Relaxed crystal structures

Ti2CuHg2 (I4/mmm), relaxed in r2SCAN+rVV10:
{"group": "I4/mmm", "cell": {"a": 3.125, "c": 17.793}, "sites": [["Cu", "2a", 0, 0, 0], ["Ti", "4e", 0, 0, 0.4181], ["Hg", "4e", 0, 0, 0.1893]]}

Hf2CuBi2 (I4/mmm), relaxed in r2SCAN+rVV10:
{"group": "I4/mmm", "cell": {"a": 3.2, "c": 23.027}, "sites": [["Cu", "2a", 0, 0, 0], ["Hf", "4e", 0, 0, 0.4293], ["Bi", "4e", 0, 0, 0.1706]]}

Hf2CuPb (P4/nmm), relaxed in r2SCAN+rVV10:
{"group": "P4/nmm", "origin": 2, "cell": {"a": 3.168, "c": 16.714}, "sites": [["Hf", "2c", 0.25, 0.25, 0.0618], ["Cu", "2c", 0.25, 0.25, 0.8377], ["Hf", "2c", 0.25, 0.25, 0.263], ["Pb", "2c", 0.25, 0.25, 0.5965]]}

CsCu4As2 (R-3m), relaxed in r2SCAN+rVV10:
{"group": "R-3m", "cell": {"a": 4.082, "c": 27.801}, "sites": [["Cs", "3a", 0, 0, 0], ["As", "6c", 0, 0, 0.2353], ["Cu", "6c", 0, 0, 0.1466], ["Cu", "6c", 0, 0, 0.451]]}

CsNi8Cu12Te4 (P4/mmm), relaxed in r2SCAN+rVV10:
{"group": "P4/mmm", "cell": {"a": 5.144, "c": 15.859}, "sites": [["Cs", "1b", 0, 0, 0.5], ["Te", "4i", 0, 0.5, 0.3197], ["Ni", "8r", 0.2498, 0.2498, 0.2143], ["Cu", "4i", 0, 0.5, 0.1073], ["Cu", "2g", 0, 0, 0.1074], ["Cu", "2h", 0.5, 0.5, 0.1078], ["Cu", "4j", 0.2502, 0.2502, 0]]}

CsTa4Ni20Cu4Te4 (P4/mmm), relaxed in r2SCAN+rVV10:
{"group": "P4/mmm", "cell": {"a": 5.175, "c": 19.352}, "sites": [["Cs", "1b", 0, 0, 0.5], ["Te", "4i", 0, 0.5, 0.3566], ["Ni", "8r", 0.2499, 0.2499, 0.2679], ["Ni", "4i", 0, 0.5, 0.1768], ["Ta", "2g", 0, 0, 0.1749], ["Ta", "2h", 0.5, 0.5, 0.1751], ["Ni", "8r", 0.2501, 0.2501, 0.0868], ["Cu", "2f", 0, 0.5, 0], ["Cu", "1a", 0, 0, 0], ["Cu", "1c", 0.5, 0.5, 0]]}

CsTa4Ni20Cu4Te4 (P4/mmm), relaxed in r2SCAN+rVV10:
{"group": "P4/mmm", "cell": {"a": 5.091, "c": 20.039}, "sites": [["Cs", "1b", 0, 0, 0.5], ["Te", "4i", 0, 0.5, 0.3552], ["Ni", "8r", 0.2498, 0.2498, 0.2655], ["Ta", "4i", 0, 0.5, 0.1733], ["Ni", "2g", 0, 0, 0.1745], ["Ni", "2h", 0.5, 0.5, 0.1745], ["Ni", "8r", 0.25, 0.25, 0.0853], ["Cu", "2f", 0, 0.5, 0], ["Cu", "1a", 0, 0, 0], ["Cu", "1c", 0.5, 0.5, 0]]}

CsW4Ni20Cu4Te4 (P4/mmm), relaxed in r2SCAN+rVV10:
{"group": "P4/mmm", "cell": {"a": 5.121, "c": 19.456}, "sites": [["Cs", "1b", 0, 0, 0.5], ["Te", "4i", 0, 0.5, 0.3561], ["Ni", "8r", 0.2499, 0.2499, 0.2657], ["Ni", "4i", 0, 0.5, 0.1759], ["W", "2g", 0, 0, 0.1755], ["W", "2h", 0.5, 0.5, 0.1759], ["Ni", "8r", 0.2501, 0.2501, 0.088], ["Cu", "2f", 0, 0.5, 0], ["Cu", "1a", 0, 0, 0], ["Cu", "1c", 0.5, 0.5, 0]]}

KTa6Ni30Cu6Te6 (Cmmm), relaxed in r2SCAN+rVV10:
{"group": "Cmmm", "cell": {"a": 5.161, "b": 15.479, "c": 18.518}, "sites": [["K", "2d", 0, 0, 0.5], ["Te", "4l", 0, 0.5, 0.3739], ["Te", "8n", 0, 0.169, 0.3741], ["Ni", "16r", 0.2494, 0.0836, 0.2812], ["Ni", "8m", 0.25, 0.25, 0.2804], ["Ni", "4l", 0, 0.5, 0.1856], ["Ni", "8n", 0, 0.1666, 0.1853], ["Ta", "4k", 0, 0, 0.1838], ["Ta", "8n", 0, 0.3336, 0.1835], ["Ni", "16r", 0.2499, 0.0832, 0.0911], ["Ni", "8m", 0.25, 0.25, 0.0911], ["Cu", "2a", 0, 0, 0], ["Cu", "2b", 0.5, 0, 0], ["Cu", "4i", 0, 0.1666, 0], ["Cu", "4i", 0, 0.3334, 0]]}

NaTa6Ni30Cu6Te6 (Cmmm), relaxed in r2SCAN+rVV10:
{"group": "Cmmm", "cell": {"a": 5.154, "b": 15.459, "c": 18.003}, "sites": [["Na", "2d", 0, 0, 0.5], ["Te", "4l", 0, 0.5, 0.3861], ["Te", "8n", 0, 0.1681, 0.3855], ["Ni", "16r", 0.2501, 0.0835, 0.2896], ["Ni", "8m", 0.25, 0.25, 0.2891], ["Ni", "4l", 0, 0.5, 0.191], ["Ni", "8n", 0, 0.1666, 0.1909], ["Ta", "4k", 0, 0, 0.1894], ["Ta", "8n", 0, 0.3335, 0.1891], ["Ni", "16r", 0.2498, 0.0833, 0.0939], ["Ni", "8m", 0.25, 0.25, 0.0939], ["Cu", "2a", 0, 0, 0], ["Cu", "2b", 0.5, 0, 0], ["Cu", "4i", 0, 0.1667, 0], ["Cu", "4i", 0, 0.3334, 0]]}

Ta6Ni30Cu6TlTe6 (Cmmm), relaxed in r2SCAN+rVV10:
{"group": "Cmmm", "cell": {"a": 5.163, "b": 15.48, "c": 18.201}, "sites": [["Tl", "2d", 0, 0, 0.5], ["Te", "4l", 0, 0.5, 0.3806], ["Te", "8n", 0, 0.1692, 0.3806], ["Ni", "16r", 0.2493, 0.0836, 0.2861], ["Ni", "8m", 0.25, 0.25, 0.2848], ["Ni", "4l", 0, 0.5, 0.189], ["Ni", "8n", 0, 0.1665, 0.1884], ["Ta", "4k", 0, 0, 0.1871], ["Ta", "8n", 0, 0.3335, 0.1866], ["Ni", "16r", 0.2499, 0.0832, 0.0927], ["Ni", "8m", 0.25, 0.25, 0.0926], ["Cu", "2a", 0, 0, 0], ["Cu", "2b", 0.5, 0, 0], ["Cu", "4i", 0, 0.1666, 0], ["Cu", "4i", 0, 0.3334, 0]]}

NaTa4Ni20Cu4Te4 (P4/mmm), relaxed in r2SCAN+rVV10:
{"group": "P4/mmm", "cell": {"a": 5.156, "c": 18.045}, "sites": [["Na", "1b", 0, 0, 0.5], ["Te", "4i", 0, 0.5, 0.385], ["Ni", "8r", 0.2504, 0.2504, 0.2887], ["Ni", "4i", 0, 0.5, 0.1904], ["Ta", "2g", 0, 0, 0.1887], ["Ta", "2h", 0.5, 0.5, 0.1886], ["Ni", "8r", 0.25, 0.25, 0.0936], ["Cu", "2f", 0, 0.5, 0], ["Cu", "1a", 0, 0, 0], ["Cu", "1c", 0.5, 0.5, 0]]}

NaTa4Ni20Cu4Te4 (P4/mmm), relaxed in r2SCAN:
{"group": "P4/mmm", "cell": {"a": 5.182, "c": 18.198}, "sites": [["Na", "1b", 0, 0, 0.5], ["Te", "4i", 0, 0.5, 0.3818], ["Ni", "8r", 0.2504, 0.2504, 0.2866], ["Ni", "4i", 0, 0.5, 0.1892], ["Ta", "2g", 0, 0, 0.1874], ["Ta", "2h", 0.5, 0.5, 0.1873], ["Ni", "8r", 0.25, 0.25, 0.0931], ["Cu", "2f", 0, 0.5, 0], ["Cu", "1a", 0, 0, 0], ["Cu", "1c", 0.5, 0.5, 0]]}

NaTa4Ni20Cu4Te4 (I4/mmm), relaxed in r2SCAN+rVV10:
{"group": "I4/mmm", "cell": {"a": 5.156, "c": 36.106}, "sites": [["Na", "2a", 0, 0, 0], ["Ta", "4e", 0, 0, 0.1557], ["Ta", "4e", 0, 0, 0.3443], ["Ni", "8g", 0, 0.5, 0.1549], ["Ni", "16m", 0.2499, 0.2499, 0.2032], ["Ni", "16m", 0.2496, 0.2496, 0.3943], ["Cu", "4d", 0, 0.5, 0.25], ["Cu", "4e", 0, 0, 0.25], ["Te", "8g", 0, 0.5, 0.0576]]}

NaTa4Ni20Cu4Te4 (I4/mmm), relaxed in r2SCAN+rVV10:
{"group": "I4/mmm", "cell": {"a": 3.656, "c": 68.975}, "sites": [["Na", "2a", 0, 0, 0], ["Te", "4e", 0, 0, 0.4703], ["Ni", "8g", 0, 0.5, 0.055], ["Ni", "4e", 0, 0, 0.4193], ["Ta", "4e", 0, 0, 0.0811], ["Ni", "8g", 0, 0.5, 0.1059], ["Cu", "4e", 0, 0, 0.1303], ["Cu", "4e", 0, 0, 0.3697], ["Ni", "8g", 0, 0.5, 0.1547], ["Ta", "4e", 0, 0, 0.1794], ["Ni", "4e", 0, 0, 0.3201], ["Ni", "8g", 0, 0.5, 0.2055], ["Te", "4e", 0, 0, 0.2697]]}
